Relaxed surfaces of Ba3W2O9 (R-3c)

Miller indices refer to the conventional cell with roughly a = 10.1 Å, c = 14.0 Å. A slab's termination, or an adsorbate's site, needn't be the most stable one. Unless it was free, the lattice is the bulk crystal's, which may come from another functional.

A (01-12) slab (18 Ba, 54 O and 12 W atoms), relaxed in r2SCAN with the first 40 atoms held:
84
Lattice="7.4942 0 0 0 10.1583 0 0 0 32.0381" pbc="T T F"
Ba 0.088 1.672 12.345
Ba 3.835 3.408 12.345
O 0.162 6.716 12.291
O 3.909 8.522 12.291
O 5.033 0.808 13.185
O 1.286 4.271 13.185
O 4.99 5.887 13.377
O 1.243 9.351 13.377
Ba 2.441 6.751 14.217
Ba 6.188 8.487 14.217
O 2.366 1.637 14.27
O 6.113 3.442 14.27
W 1.875 0 14.869
W 5.622 5.079 14.869
O 7.208 5.908 15.141
O 3.461 9.329 15.141
O 7.455 0.737 15.224
O 3.708 4.342 15.224
Ba 4.707 1.736 16.019
Ba 0.96 3.343 16.019
O 4.707 6.553 16.019
O 0.96 8.684 16.019
O 1.959 0.737 16.814
O 5.706 4.342 16.814
O 2.205 5.908 16.897
O 5.952 9.329 16.897
W 0.044 0 17.17
W 3.791 5.079 17.17
O 7.047 1.637 17.768
O 3.3 3.442 17.768
Ba 6.972 6.751 17.821
Ba 3.225 8.487 17.821
O 4.424 5.887 18.661
O 0.677 9.351 18.661
O 4.38 0.808 18.853
O 0.633 4.271 18.853
Ba 1.832 1.672 19.693
Ba 5.579 3.408 19.693
O 1.757 6.716 19.747
O 5.504 8.522 19.747
O 5.529 1.028 7.92
O 1.782 4.051 7.92
O 2.951 6.661 8.726
O 6.698 8.577 8.726
Ba 2.976 1.68 8.926
Ba 6.723 3.399 8.926
W 6.132 0.011 9.272
W 2.385 5.068 9.272
O 0.272 0.846 9.556
O 4.019 4.233 9.556
O 0.528 5.743 9.735
O 4.275 9.495 9.735
Ba 5.186 6.887 10.515
Ba 1.439 8.351 10.515
O 5.282 1.526 10.576
O 1.535 3.553 10.576
O 2.537 5.803 11.283
O 6.284 9.435 11.283
O 2.792 0.817 11.435
O 6.539 4.262 11.435
W 4.406 0.008 11.694
W 0.659 5.071 11.694
W 5.008 0.008 20.344
W 1.26 5.071 20.344
O 6.621 0.817 20.603
O 2.874 4.262 20.603
O 6.876 5.803 20.755
O 3.129 9.435 20.755
O 4.131 1.526 21.462
O 0.384 3.553 21.462
Ba 4.227 6.887 21.523
Ba 0.48 8.351 21.523
O 1.391 5.743 22.303
O 5.138 9.495 22.303
O 1.647 0.846 22.482
O 5.394 4.233 22.482
W 3.281 0.011 22.766
W 7.028 5.068 22.766
Ba 6.437 1.68 23.112
Ba 2.69 3.399 23.112
O 6.463 6.661 23.313
O 2.715 8.577 23.313
O 3.884 1.028 24.118
O 0.137 4.051 24.118
